Relaxed structures from a DFT study of C on O's site in Ta2O5 (C2/c)

They can include metastable forms and reference structures, such as a clean host or a free molecule. Learned potentials proposed many of the starting structures, and made any amorphous part.

A periodic cell (CO119Ta48, charge +4), relaxed in r2SCAN:
168
Lattice="-12.8228 0 -0.0563 -3.7247 7.3006 -10.7666 -3.7247 -7.3006 -10.7666" pbc="T T T"
O -17.827 -0.37 -20.908
O -7.792 0.461 -20.207
O -10.6 -0.332 -19.545
O -13.149 0.344 -19.013
O -15.998 -0.289 -18.738
O -12.084 -2.061 -18.189
O -18.519 0.317 -18.234
Ta -16.681 1.157 -17.664
Ta -10.242 -1.185 -17.589
Ta -6.703 -1.267 -17.483
O -8.452 -0.49 -17.518
O -14.933 1.944 -17.501
Ta -13.149 1.262 -17.385
O -17.661 -2.09 -16.885
O -11.266 0.362 -16.866
O -17.903 2.689 -16.814
O -7.353 -2.718 -16.318
O -13.772 -0.271 -16.337
O -16.682 0.26 -16.052
O -10.241 -2.149 -16.025
O -10.236 2.72 -16.02
O -12.744 -2.776 -15.513
O -6.35 -0.362 -15.548
O -12.729 2.089 -15.489
O -6.825 4.156 -15.338
Ta -10.907 -3.671 -14.92
Ta -17.258 -1.288 -14.948
O -9.063 0.583 -14.898
Ta -10.917 1.214 -14.926
C -7.42 3.061 -14.914
Ta -17.211 3.534 -14.929
O -9.129 -4.353 -14.809
O -15.511 -1.958 -14.819
Ta -13.722 -1.241 -14.757
O -15.488 2.895 -14.826
Ta -13.693 3.698 -14.758
Ta -7.351 -3.663 -14.731
Ta -7.263 0.906 -14.552
O -5.504 -2.784 -14.157
O -11.904 -0.342 -14.184
O -11.923 4.531 -14.179
O -5.518 2.034 -14.124
O -8.02 3.002 -13.791
O -14.413 0.293 -13.683
O -14.46 5.144 -13.674
O -14.453 -4.588 -13.645
O -7.99 -2.11 -13.628
O -17.347 -5.148 -13.356
O -17.403 -0.265 -13.396
O -10.877 2.172 -13.354
O -17.397 4.574 -13.431
O -10.915 -2.705 -13.343
O -7.034 -4.489 -12.761
O -13.42 -2.08 -12.816
O -13.38 2.796 -12.812
O -7.059 5.28 -12.779
O -7.091 0.403 -12.73
Ta -11.615 -6.062 -12.221
Ta -5.168 -3.633 -12.194
O -16.226 -2.912 -12.16
Ta -11.573 -1.22 -12.223
Ta -5.102 1.251 -12.16
O -16.184 1.967 -12.172
Ta -11.57 3.653 -12.217
Ta -5.182 6.118 -12.208
O -9.838 -5.323 -12.083
Ta -14.451 -3.621 -12.076
O -9.804 -0.498 -12.134
Ta -14.388 1.241 -12.115
O -9.775 4.375 -12.137
Ta -14.447 6.092 -12.087
Ta -8.079 -1.309 -11.962
Ta -8.07 -5.959 -11.933
Ta -8.014 3.804 -11.807
O -12.623 -4.514 -11.47
O -6.198 -2.083 -11.454
O -12.599 0.341 -11.496
O -6.2 2.791 -11.496
O -12.583 5.209 -11.496
O -15.122 -5.13 -10.956
O -15.137 -0.258 -11.043
O -8.691 2.16 -10.996
O -15.083 4.564 -10.987
O -8.744 -2.767 -10.923
O -8.704 7.046 -10.931
O -11.562 2.699 -10.651
O -5.195 5.109 -10.658
O -11.61 -7.028 -10.645
O -5.187 -4.592 -10.618
O -11.584 -2.165 -10.637
O -5.162 0.269 -10.616
O -7.705 -5.203 -10.077
O -14.108 -2.756 -10.129
O -7.688 -0.353 -10.104
O -14.067 2.055 -10.137
O -7.705 4.56 -10.085
Ta -12.239 6.037 -9.57
Ta -5.818 -6.105 -9.515
Ta -12.286 -3.656 -9.542
Ta -15.137 -1.179 -9.469
Ta -5.849 -1.243 -9.503
O -10.457 0.489 -9.455
Ta -12.235 1.188 -9.544
Ta -5.763 3.619 -9.49
Ta -15.106 -6.151 -9.429
O -10.51 -4.376 -9.403
O -4.066 -1.941 -9.416
Ta -8.692 1.214 -9.379
O -4.034 2.879 -9.429
Ta -15.067 3.597 -9.419
O -10.47 5.365 -9.444
Ta -8.752 -3.672 -9.272
Ta -8.735 6.188 -9.291
O -13.324 -5.202 -8.779
O -6.869 -2.782 -8.763
O -13.263 -0.368 -8.78
O -6.846 2.098 -8.806
O -13.269 4.505 -8.816
O -9.388 -2.13 -8.253
O -9.35 2.72 -8.282
O -2.979 5.1 -8.282
O -3.032 -4.643 -8.217
O -2.943 0.282 -8.244
O -12.246 2.143 -7.971
O -5.861 -5.149 -7.937
O -12.303 -2.716 -7.944
O -5.854 -0.272 -7.94
O -5.83 4.608 -7.95
O -14.812 -2.058 -7.523
O -8.375 -4.506 -7.392
O -8.359 0.366 -7.436
O -14.757 2.764 -7.444
Ta -12.899 -1.167 -6.877
Ta -12.922 3.651 -6.864
Ta -6.506 -3.633 -6.835
Ta -2.858 -3.547 -6.807
Ta -6.503 1.257 -6.843
O -11.15 4.367 -6.78
O -4.697 -3.044 -6.688
Ta -9.332 -1.17 -6.668
O -11.156 -0.513 -6.699
O -4.723 1.925 -6.731
Ta -9.371 3.669 -6.694
Ta -2.948 1.217 -6.648
O -7.536 -2.071 -6.1
O -13.929 0.343 -6.123
O -7.526 2.793 -6.107
O -10.04 -2.712 -5.587
O -10.04 2.17 -5.577
O -3.574 -0.336 -5.53
O -13.207 -2.256 -5.343
O -6.522 0.298 -5.264
O -12.93 2.708 -5.275
O -9.039 -0.336 -4.736
O -2.627 2.08 -4.696
Ta -13.593 1.214 -4.174
Ta -7.198 -1.181 -4.149
O -11.83 0.489 -4.08
O -5.441 -1.893 -4.02
Ta -10.059 1.227 -3.994
Ta -3.754 -1.002 -3.812
O -1.824 -0.36 -3.382
O -8.215 2.096 -3.404
O -4.407 0.438 -2.864
O -7.2 -0.247 -2.561
O -9.713 0.345 -2.042
O -12.498 -0.517 -1.408
O -2.476 0.35 -0.704

A periodic cell (CO119Ta48, charge -1, atomic moments summing to 0.6 μB), relaxed in r2SCAN:
168
Lattice="-12.8228 0 -0.0563 -3.7247 7.3006 -10.7666 -3.7247 -7.3006 -10.7666" pbc="T T T"
O -17.814 -0.343 -20.903
O -7.786 0.49 -20.196
O -10.593 -0.353 -19.553
O -13.101 0.263 -19.014
O -15.985 -0.266 -18.747
O -12.092 -2.09 -18.187
O -18.494 0.359 -18.229
Ta -10.259 -1.206 -17.605
Ta -16.661 1.242 -17.631
O -8.483 -0.528 -17.54
O -14.882 1.943 -17.539
Ta -6.689 -1.165 -17.399
Ta -13.111 1.227 -17.442
O -17.659 -2.085 -16.895
O -11.27 0.344 -16.864
O -17.691 2.777 -16.914
C -7.353 2.082 -16.409
O -7.353 -2.699 -16.301
O -13.775 -0.275 -16.329
O -16.656 0.269 -16.065
O -10.246 -2.168 -16.034
O -10.244 2.696 -16.03
O -12.751 -2.783 -15.499
O -12.775 2.089 -15.503
O -6.315 -0.41 -15.445
Ta -17.374 3.611 -14.963
Ta -10.908 -3.67 -14.916
O -15.538 -1.955 -14.853
Ta -17.32 -1.237 -14.937
Ta -10.922 1.192 -14.917
O -15.575 2.934 -14.865
O -9.13 -4.371 -14.824
Ta -13.772 -1.239 -14.755
O -9.183 0.456 -14.811
Ta -13.798 3.628 -14.761
Ta -7.353 -3.66 -14.734
Ta -7.385 1.141 -14.723
O -11.937 -0.351 -14.178
O -11.936 4.521 -14.185
O -5.505 -2.792 -14.142
O -5.51 2.07 -14.125
O -14.428 -4.59 -13.662
O -8.012 -2.162 -13.612
O -14.441 0.268 -13.644
O -8.042 2.667 -13.596
O -14.445 5.136 -13.639
O -17.318 -5.142 -13.373
O -10.908 -2.699 -13.351
O -17.306 -0.277 -13.365
O -10.926 2.167 -13.35
O -17.344 4.593 -13.396
O -7.007 -4.524 -12.783
O -13.416 -2.087 -12.815
O -13.433 2.785 -12.819
O -7.019 5.209 -12.795
O -6.977 0.307 -12.682
Ta -11.577 -6.067 -12.237
Ta -5.165 -3.638 -12.2
O -16.212 -2.931 -12.164
Ta -11.575 -1.191 -12.232
Ta -5.173 1.224 -12.191
O -16.215 1.939 -12.155
Ta -11.585 3.674 -12.243
Ta -5.175 6.088 -12.216
Ta -8.026 -6.066 -12.051
O -9.803 -5.36 -12.146
Ta -14.434 -3.635 -12.081
O -9.797 -0.494 -12.131
Ta -14.441 1.235 -12.072
Ta -8.031 3.655 -12.059
O -9.807 4.373 -12.147
Ta -14.444 6.108 -12.071
Ta -8.021 -1.207 -12.03
O -12.587 -4.519 -11.506
O -12.586 0.357 -11.501
O -6.186 2.778 -11.46
O -12.605 5.217 -11.5
O -6.178 -2.105 -11.444
O -15.091 -5.163 -11.01
O -15.089 -0.266 -10.957
O -15.116 4.608 -10.951
O -8.696 -2.719 -10.928
O -8.695 2.162 -10.921
O -8.703 7.029 -10.937
O -11.579 -7.03 -10.668
O -11.575 -2.165 -10.67
O -11.581 2.714 -10.671
O -5.169 -4.613 -10.636
O -5.154 0.266 -10.608
O -5.178 5.133 -10.639
O -7.682 -5.223 -10.101
O -14.084 -2.784 -10.143
O -7.68 -0.366 -10.074
O -14.091 2.1 -10.129
O -7.688 4.519 -10.098
Ta -12.266 6.073 -9.55
Ta -5.841 -6.116 -9.523
O -10.472 -4.385 -9.46
Ta -12.247 -3.668 -9.549
Ta -5.826 -1.24 -9.509
O -10.473 0.496 -9.457
Ta -12.247 1.212 -9.549
Ta -5.847 3.627 -9.522
O -10.486 5.361 -9.462
Ta -15.117 -6.071 -9.401
Ta -8.698 -3.678 -9.359
O -4.046 -1.941 -9.41
Ta -15.089 -1.237 -9.379
Ta -8.695 1.188 -9.359
O -4.066 2.936 -9.419
Ta -15.113 3.642 -9.381
Ta -8.71 6.06 -9.371
O -13.257 -5.217 -8.823
O -6.858 -2.788 -8.779
O -13.25 -0.328 -8.829
O -6.856 2.079 -8.779
O -13.268 4.523 -8.81
O -2.934 -4.529 -8.342
O -9.368 -2.172 -8.248
O -2.951 0.286 -8.228
O -9.366 2.696 -8.243
O -2.943 5.14 -8.193
O -5.859 -5.143 -7.958
O -12.23 -2.702 -7.987
O -12.249 2.176 -7.978
O -5.865 4.588 -7.953
O -5.839 -0.275 -7.938
O -14.704 -2.034 -7.479
O -8.366 -4.529 -7.412
O -8.351 0.343 -7.409
O -14.76 2.785 -7.441
Ta -12.936 -1.21 -6.859
Ta -12.924 3.676 -6.858
Ta -6.535 -3.645 -6.837
O -4.776 -2.887 -6.76
O -11.143 -0.486 -6.784
Ta -6.51 1.232 -6.832
O -11.144 4.377 -6.769
Ta -3.026 -3.626 -6.707
Ta -9.382 -1.199 -6.681
Ta -2.957 1.238 -6.654
O -4.736 1.944 -6.742
Ta -9.373 3.663 -6.676
O -7.539 -2.098 -6.094
O -13.941 0.353 -6.122
O -7.529 2.778 -6.096
O -10.052 -2.699 -5.56
O -10.041 2.158 -5.566
O -3.638 -0.259 -5.542
O -12.922 -2.175 -5.298
O -6.518 0.265 -5.264
O -12.924 2.706 -5.29
O -2.61 -2.739 -4.725
O -9.027 -0.349 -4.734
O -2.612 2.092 -4.702
Ta -7.189 -1.245 -4.154
Ta -13.598 1.197 -4.181
O -5.412 -1.946 -4.064
O -11.821 0.489 -4.088
Ta -3.635 -1.235 -3.977
Ta -10.045 1.194 -3.995
O -1.797 -0.339 -3.385
O -8.199 2.083 -3.419
O -4.304 0.272 -2.852
O -7.189 -0.274 -2.585
O -9.698 0.347 -2.052
O -12.5 -0.498 -1.408
O -2.467 0.338 -0.701

A periodic cell (CO119Ta48, charge +1, atomic moments summing to 0.6 μB), relaxed in r2SCAN:
168
Lattice="-12.8228 0 -0.0563 -3.7247 7.3006 -10.7666 -3.7247 -7.3006 -10.7666" pbc="T T T"
O -17.817 -0.359 -20.907
O -7.788 0.455 -20.216
O -10.579 -0.356 -19.543
O -13.072 0.273 -18.988
O -15.979 -0.276 -18.747
O -12.072 -2.081 -18.166
O -18.483 0.314 -18.226
Ta -10.226 -1.21 -17.606
Ta -16.647 1.2 -17.638
O -8.457 -0.488 -17.517
O -14.87 1.932 -17.523
Ta -6.69 -1.221 -17.428
Ta -13.079 1.252 -17.431
O -17.666 -2.097 -16.895
O -17.832 2.676 -16.853
O -11.186 0.4 -16.848
O -7.356 -2.703 -16.299
O -13.701 -0.233 -16.281
C -8.155 2.37 -16.154
O -9.476 2.611 -16.196
O -16.626 0.256 -16.063
O -10.249 -2.156 -16.023
O -12.752 -2.782 -15.485
O -6.318 -0.311 -15.529
O -12.572 2.169 -15.546
Ta -17.339 -1.239 -14.957
Ta -17.316 3.624 -14.956
Ta -10.91 -3.672 -14.91
O -15.553 -1.949 -14.869
Ta -10.89 1.075 -14.89
O -15.53 2.912 -14.879
O -9.135 -4.38 -14.827
Ta -13.751 3.628 -14.761
Ta -7.361 -3.679 -14.731
Ta -13.793 -1.263 -14.743
O -9.128 0.402 -14.723
Ta -7.342 1.171 -14.68
O -5.519 -2.778 -14.159
O -5.54 2.08 -14.16
O -11.922 4.535 -14.175
O -11.888 -0.359 -14.148
O -14.423 5.117 -13.657
O -14.434 -4.616 -13.638
O -8.022 -2.177 -13.611
O -14.415 0.259 -13.648
O -8.019 2.679 -13.543
O -17.322 -5.139 -13.384
O -17.353 -0.262 -13.393
O -10.862 2.215 -13.432
O -17.319 4.575 -13.386
O -10.914 -2.717 -13.331
O -7.009 -4.529 -12.791
O -13.422 -2.094 -12.815
O -13.4 2.758 -12.838
O -6.997 5.213 -12.787
O -7.037 0.344 -12.722
Ta -11.556 3.66 -12.256
Ta -11.581 -6.071 -12.231
Ta -5.17 -3.637 -12.21
O -16.214 -2.932 -12.183
Ta -11.576 -1.235 -12.188
Ta -5.164 1.259 -12.216
O -16.207 1.939 -12.191
Ta -5.166 6.088 -12.21
Ta -8.033 -6.071 -12.055
O -9.805 -5.362 -12.139
Ta -14.446 -3.648 -12.071
O -9.814 -0.51 -12.103
Ta -14.428 1.231 -12.075
O -9.801 4.395 -12.125
Ta -14.432 6.085 -12.08
Ta -8.035 -1.212 -12.038
Ta -8.027 3.682 -12.022
O -12.6 -4.531 -11.488
O -6.184 -2.088 -11.467
O -12.591 0.325 -11.495
O -6.17 2.786 -11.453
O -12.586 5.196 -11.494
O -15.102 -0.269 -10.974
O -15.099 4.58 -10.972
O -15.114 -5.134 -10.942
O -8.7 -2.72 -10.919
O -8.693 2.174 -10.903
O -8.692 7.03 -10.925
O -11.582 -7.039 -10.662
O -5.165 -4.614 -10.653
O -11.564 2.673 -10.695
O -11.569 -2.185 -10.621
O -5.143 0.296 -10.638
O -5.165 5.131 -10.635
O -7.685 -5.223 -10.111
O -14.09 -2.786 -10.129
O -7.673 -0.357 -10.092
O -14.08 2.08 -10.142
O -7.67 4.526 -10.074
Ta -5.835 -6.132 -9.553
Ta -5.809 -1.185 -9.559
Ta -12.236 1.196 -9.556
Ta -12.245 6.049 -9.56
Ta -12.276 -3.693 -9.537
O -4.053 -1.938 -9.475
Ta -5.828 3.626 -9.512
Ta -15.121 -6.132 -9.388
O -10.492 -4.41 -9.447
Ta -8.734 -3.706 -9.373
Ta -15.108 -1.231 -9.397
O -10.467 0.481 -9.444
Ta -8.693 1.19 -9.354
O -4.056 2.915 -9.43
Ta -15.103 3.621 -9.397
O -10.47 5.358 -9.441
Ta -8.692 6.066 -9.354
O -13.29 -5.225 -8.793
O -6.823 -2.781 -8.806
O -13.258 -0.355 -8.815
O -6.851 2.086 -8.774
O -13.264 4.514 -8.815
O -2.997 -4.665 -8.17
O -9.336 -2.193 -8.236
O -2.954 0.277 -8.233
O -9.36 2.692 -8.232
O -2.957 5.121 -8.236
O -5.835 -5.133 -8.012
O -12.273 -2.731 -7.967
O -5.836 -0.26 -7.967
O -12.245 2.165 -7.988
O -5.825 4.593 -7.936
O -14.788 -2.07 -7.462
O -8.308 -4.523 -7.416
O -8.344 0.326 -7.404
O -14.757 2.771 -7.449
Ta -6.479 -3.542 -7.009
O -4.742 -2.806 -6.895
Ta -12.938 -1.202 -6.885
Ta -12.917 3.661 -6.866
O -11.148 -0.516 -6.781
Ta -6.508 1.235 -6.835
O -11.142 4.373 -6.764
Ta -2.991 -3.622 -6.655
Ta -9.378 -1.207 -6.672
Ta -2.956 1.23 -6.654
O -4.732 1.935 -6.738
Ta -9.367 3.665 -6.671
O -7.51 -2.168 -6.065
O -13.935 0.338 -6.13
O -7.524 2.776 -6.088
O -10.042 -2.711 -5.566
O -10.034 2.16 -5.556
O -3.615 -0.278 -5.537
O -12.953 -2.212 -5.33
O -6.506 0.247 -5.276
O -12.919 2.693 -5.299
O -2.631 -2.809 -4.711
O -9.014 -0.362 -4.741
O -2.611 2.083 -4.707
Ta -13.591 1.192 -4.182
O -5.396 -1.962 -4.063
Ta -7.166 -1.234 -4.142
O -11.814 0.482 -4.094
Ta -3.627 -1.239 -3.964
Ta -10.038 1.185 -3.994
O -1.781 -0.361 -3.393
O -8.198 2.079 -3.411
O -4.305 0.261 -2.857
O -7.168 -0.27 -2.577
O -9.687 0.33 -2.051
O -12.481 -0.513 -1.419
O -2.46 0.335 -0.717

A periodic cell (CO119Ta48, charge +3, atomic moments summing to 0.7 μB), relaxed in r2SCAN:
168
Lattice="-12.8228 0 -0.0563 -3.7247 7.3006 -10.7666 -3.7247 -7.3006 -10.7666" pbc="T T T"
O -17.825 -0.364 -20.903
O -7.795 0.466 -20.209
O -10.591 -0.345 -19.554
O -13.117 0.294 -19.016
O -15.993 -0.289 -18.742
O -12.076 -2.083 -18.195
O -18.505 0.311 -18.233
Ta -16.668 1.172 -17.651
Ta -10.235 -1.195 -17.598
Ta -6.696 -1.255 -17.471
O -8.452 -0.492 -17.518
O -14.912 1.93 -17.519
Ta -13.124 1.237 -17.419
O -17.662 -2.094 -16.885
O -11.258 0.349 -16.867
O -17.871 2.677 -16.819
O -7.351 -2.712 -16.311
O -13.766 -0.281 -16.339
O -16.657 0.251 -16.053
O -10.239 -2.161 -16.031
O -10.254 2.711 -16.033
O -12.742 -2.784 -15.513
O -6.339 -0.323 -15.547
O -12.736 2.075 -15.497
O -6.701 4.165 -15.321
C -7.513 3.066 -15.047
Ta -10.905 -3.676 -14.922
Ta -17.263 -1.281 -14.946
O -9.071 0.573 -14.865
Ta -10.904 1.205 -14.925
Ta -17.237 3.548 -14.91
O -9.127 -4.362 -14.814
O -15.514 -1.963 -14.826
Ta -13.726 -1.241 -14.762
O -15.498 2.897 -14.838
Ta -13.704 3.66 -14.765
Ta -7.349 -3.668 -14.734
Ta -7.259 0.981 -14.562
O -5.507 -2.788 -14.16
O -11.907 -0.352 -14.181
O -11.919 4.521 -14.18
O -5.467 2.034 -14.09
O -7.998 2.984 -13.8
O -14.415 0.279 -13.674
O -14.445 5.133 -13.671
O -14.447 -4.602 -13.642
O -7.995 -2.127 -13.625
O -17.342 -5.148 -13.364
O -17.378 -0.284 -13.381
O -10.883 2.169 -13.353
O -17.358 4.589 -13.405
O -10.911 -2.713 -13.345
O -7.027 -4.502 -12.77
O -13.418 -2.092 -12.814
O -13.387 2.787 -12.818
O -7.033 5.267 -12.771
O -7.069 0.405 -12.729
Ta -11.607 -6.069 -12.225
Ta -5.166 -3.635 -12.196
O -16.22 -2.922 -12.165
Ta -11.576 -1.225 -12.227
Ta -5.091 1.241 -12.159
O -16.17 1.96 -12.155
Ta -11.562 3.66 -12.222
Ta -5.165 6.115 -12.199
O -9.828 -5.337 -12.103
Ta -14.446 -3.631 -12.075
O -9.806 -0.503 -12.135
Ta -14.382 1.237 -12.107
O -9.786 4.376 -12.123
Ta -14.437 6.085 -12.091
Ta -8.059 -5.991 -11.968
Ta -8.067 -1.284 -11.984
Ta -8.008 3.741 -11.915
O -12.617 -4.523 -11.473
O -6.194 -2.089 -11.46
O -12.594 0.334 -11.493
O -6.173 2.78 -11.48
O -12.587 5.207 -11.495
O -15.126 -0.268 -11.028
O -8.681 2.139 -11.005
O -15.088 4.569 -10.981
O -15.121 -5.126 -10.941
O -8.732 -2.754 -10.928
O -8.703 7.041 -10.934
O -11.601 -7.033 -10.652
O -11.567 2.692 -10.657
O -5.183 -4.597 -10.624
O -11.586 -2.173 -10.642
O -5.156 0.256 -10.609
O -5.173 5.123 -10.645
O -7.7 -5.212 -10.091
O -14.103 -2.766 -10.126
O -7.683 -0.359 -10.098
O -14.071 2.056 -10.132
O -7.689 4.534 -10.129
Ta -12.245 6.041 -9.565
Ta -5.829 -6.11 -9.52
Ta -12.278 -3.668 -9.541
Ta -15.132 -1.197 -9.46
Ta -5.844 -1.248 -9.507
O -10.459 0.486 -9.454
Ta -12.237 1.188 -9.546
Ta -5.79 3.619 -9.509
O -10.472 5.357 -9.452
Ta -15.111 -6.146 -9.412
O -10.502 -4.382 -9.419
O -4.064 -1.953 -9.427
Ta -8.69 1.207 -9.381
O -4.046 2.889 -9.43
Ta -15.083 3.598 -9.416
Ta -8.737 -3.68 -9.303
Ta -8.715 6.119 -9.331
O -13.315 -5.206 -8.78
O -6.871 -2.79 -8.775
O -13.264 -0.371 -8.781
O -6.849 2.088 -8.802
O -13.269 4.504 -8.813
O -9.386 -2.146 -8.256
O -9.352 2.713 -8.282
O -2.973 5.104 -8.269
O -3.03 -4.666 -8.169
O -2.946 0.269 -8.238
O -12.247 2.144 -7.973
O -5.837 4.599 -7.956
O -5.858 -5.152 -7.944
O -12.293 -2.719 -7.949
O -5.849 -0.283 -7.939
O -14.814 -2.081 -7.508
O -8.373 -4.519 -7.409
O -8.358 0.355 -7.437
O -14.761 2.759 -7.445
Ta -12.898 -1.177 -6.876
Ta -12.92 3.652 -6.867
Ta -6.508 -3.638 -6.843
Ta -2.876 -3.553 -6.756
Ta -6.506 1.24 -6.843
O -11.146 4.361 -6.778
O -4.711 -3.012 -6.709
Ta -9.334 -1.191 -6.675
O -11.153 -0.52 -6.704
O -4.723 1.913 -6.73
Ta -9.366 3.661 -6.694
Ta -2.946 1.213 -6.649
O -7.535 -2.078 -6.107
O -13.925 0.343 -6.13
O -7.524 2.781 -6.108
O -10.036 -2.717 -5.583
O -10.036 2.161 -5.575
O -3.564 -0.346 -5.533
O -13.194 -2.245 -5.34
O -6.52 0.283 -5.265
O -12.93 2.703 -5.282
O -9.031 -0.344 -4.735
O -2.624 2.074 -4.7
Ta -13.589 1.206 -4.177
Ta -7.194 -1.204 -4.149
O -11.824 0.485 -4.084
O -5.428 -1.911 -4.032
Ta -10.049 1.21 -3.997
Ta -3.719 -1.064 -3.838
O -1.808 -0.365 -3.389
O -8.209 2.09 -3.408
O -4.382 0.383 -2.865
O -7.194 -0.259 -2.568
O -9.704 0.341 -2.045
O -12.485 -0.505 -1.405
O -2.473 0.35 -0.709

A periodic cell (CO119Ta48, charge +6), relaxed in r2SCAN:
168
Lattice="-12.8228 0 -0.0563 -3.7247 7.3006 -10.7666 -3.7247 -7.3006 -10.7666" pbc="T T T"
O -17.821 -0.365 -20.908
O -7.812 0.478 -20.171
O -10.581 -0.324 -19.511
O -13.136 0.375 -18.989
O -15.937 -0.321 -18.755
O -12.063 -2.055 -18.165
O -18.489 0.288 -18.212
Ta -16.622 1.091 -17.682
Ta -10.198 -1.218 -17.595
Ta -6.683 -1.325 -17.513
O -8.421 -0.505 -17.489
O -14.892 1.923 -17.463
Ta -13.17 1.164 -17.282
O -17.642 -2.11 -16.893
O -17.721 2.71 -16.866
O -11.194 0.395 -16.838
O -7.33 -2.769 -16.352
O -13.746 -0.335 -16.3
C -8.713 3.002 -16.323
O -16.661 0.216 -16.062
O -10.234 -2.154 -16.009
O -7.656 2.374 -15.981
O -9.919 2.747 -16.044
O -12.731 -2.813 -15.501
O -6.345 -0.434 -15.54
O -12.603 2.122 -15.535
Ta -17.258 -1.326 -14.97
Ta -10.883 -3.698 -14.924
Ta -10.941 1.058 -14.881
O -15.524 2.938 -14.868
Ta -17.271 3.702 -14.947
O -9.109 -4.391 -14.821
O -15.518 -2.034 -14.817
O -9.062 0.565 -14.783
Ta -13.75 3.697 -14.765
Ta -7.338 -3.696 -14.747
Ta -13.754 -1.362 -14.693
Ta -7.214 0.862 -14.593
O -5.494 -2.801 -14.166
O -11.882 -0.403 -14.161
O -5.72 2.157 -14.155
O -11.892 4.526 -14.207
O -14.443 -4.631 -13.663
O -7.971 -2.119 -13.67
O -14.383 0.254 -13.706
O -14.42 5.156 -13.688
O -17.43 -0.2 -13.473
O -17.315 -5.161 -13.365
O -10.857 2.168 -13.418
O -17.29 4.587 -13.357
O -10.911 -2.748 -13.334
O -13.354 2.774 -12.868
O -7.014 -4.529 -12.792
O -13.42 -2.117 -12.813
O -7.102 0.415 -12.765
O -7.007 5.133 -12.827
Ta -5.075 1.328 -12.262
Ta -11.528 3.659 -12.285
Ta -11.586 -6.059 -12.239
Ta -5.165 -3.665 -12.211
O -16.228 -2.933 -12.178
Ta -11.547 -1.28 -12.185
O -9.801 -0.516 -12.153
O -16.154 1.974 -12.245
O -9.703 4.306 -12.225
Ta -5.149 6.119 -12.196
Ta -8.033 -6.077 -12.052
O -9.8 -5.368 -12.125
Ta -14.471 -3.697 -12.085
Ta -14.349 1.22 -12.143
Ta -14.42 6.103 -12.084
Ta -8.059 -1.299 -12.014
Ta -7.949 3.866 -11.683
O -12.63 -4.536 -11.495
O -6.186 -2.074 -11.498
O -12.576 0.309 -11.529
O -6.176 2.808 -11.484
O -12.551 5.2 -11.517
O -15.123 -0.258 -11.056
O -8.794 -2.774 -11.018
O -8.636 2.143 -11.037
O -15.048 4.553 -11.02
O -15.138 -5.144 -10.924
O -8.665 7.009 -10.919
O -11.586 -7.042 -10.668
O -5.1 0.341 -10.691
O -11.533 2.683 -10.72
O -5.197 -4.587 -10.611
O -11.551 -2.195 -10.601
O -5.206 5.103 -10.642
O -7.657 -0.36 -10.156
O -14.03 2.048 -10.185
O -7.73 -5.208 -10.085
O -14.108 -2.775 -10.136
O -7.704 4.56 -9.993
Ta -5.761 -1.122 -9.636
Ta -12.187 1.192 -9.59
Ta -12.205 6.024 -9.615
Ta -5.836 -6.096 -9.522
O -10.604 -4.484 -9.495
Ta -8.909 -3.761 -9.465
Ta -12.377 -3.665 -9.537
Ta -15.101 -1.154 -9.467
O -10.416 0.48 -9.497
Ta -14.998 3.593 -9.45
Ta -5.682 3.589 -9.465
O -10.442 5.354 -9.452
Ta -15.12 -6.162 -9.383
O -4.039 -1.927 -9.42
Ta -8.657 1.212 -9.415
O -3.97 2.853 -9.439
Ta -8.739 6.23 -9.244
O -6.81 -2.76 -8.891
O -13.321 -5.237 -8.766
O -13.231 -0.361 -8.832
O -6.806 2.089 -8.829
O -13.243 4.5 -8.836
O -9.3 -2.236 -8.271
O -2.915 0.286 -8.255
O -9.318 2.708 -8.304
O -2.97 5.099 -8.334
O -2.989 -4.643 -8.124
O -12.278 -2.721 -7.958
O -5.826 -0.287 -7.995
O -12.212 2.144 -8.01
O -5.852 -5.12 -7.924
O -5.783 4.588 -7.924
O -8.421 -4.523 -7.454
O -14.743 -2.053 -7.505
O -8.319 0.329 -7.479
O -14.723 2.77 -7.468
Ta -6.828 -3.562 -7.225
Ta -12.847 -1.131 -6.9
Ta -6.485 1.224 -6.857
Ta -12.878 3.624 -6.879
O -11.087 -0.464 -6.81
O -4.713 1.934 -6.785
O -11.112 4.354 -6.781
Ta -2.655 -3.574 -6.688
Ta -9.33 -1.187 -6.711
Ta -2.938 1.249 -6.667
Ta -9.338 3.642 -6.711
O -4.779 -3.309 -6.394
O -7.467 -2.122 -6.112
O -13.911 0.333 -6.139
O -7.497 2.769 -6.118
O -9.997 -2.706 -5.605
O -3.608 -0.287 -5.577
O -10.008 2.146 -5.595
O -12.924 -2.175 -5.336
O -6.477 0.253 -5.293
O -12.897 2.684 -5.295
O -8.988 -0.368 -4.789
O -2.59 -2.77 -4.741
O -2.594 2.065 -4.718
Ta -13.564 1.19 -4.181
O -5.368 -1.971 -4.073
Ta -7.134 -1.215 -4.146
O -11.798 0.467 -4.107
Ta -3.61 -1.201 -3.98
Ta -10.018 1.179 -4.027
O -1.771 -0.372 -3.365
O -8.193 2.067 -3.424
O -4.291 0.255 -2.854
O -7.158 -0.268 -2.579
O -9.678 0.326 -2.065
O -12.479 -0.508 -1.378
O -2.453 0.341 -0.676
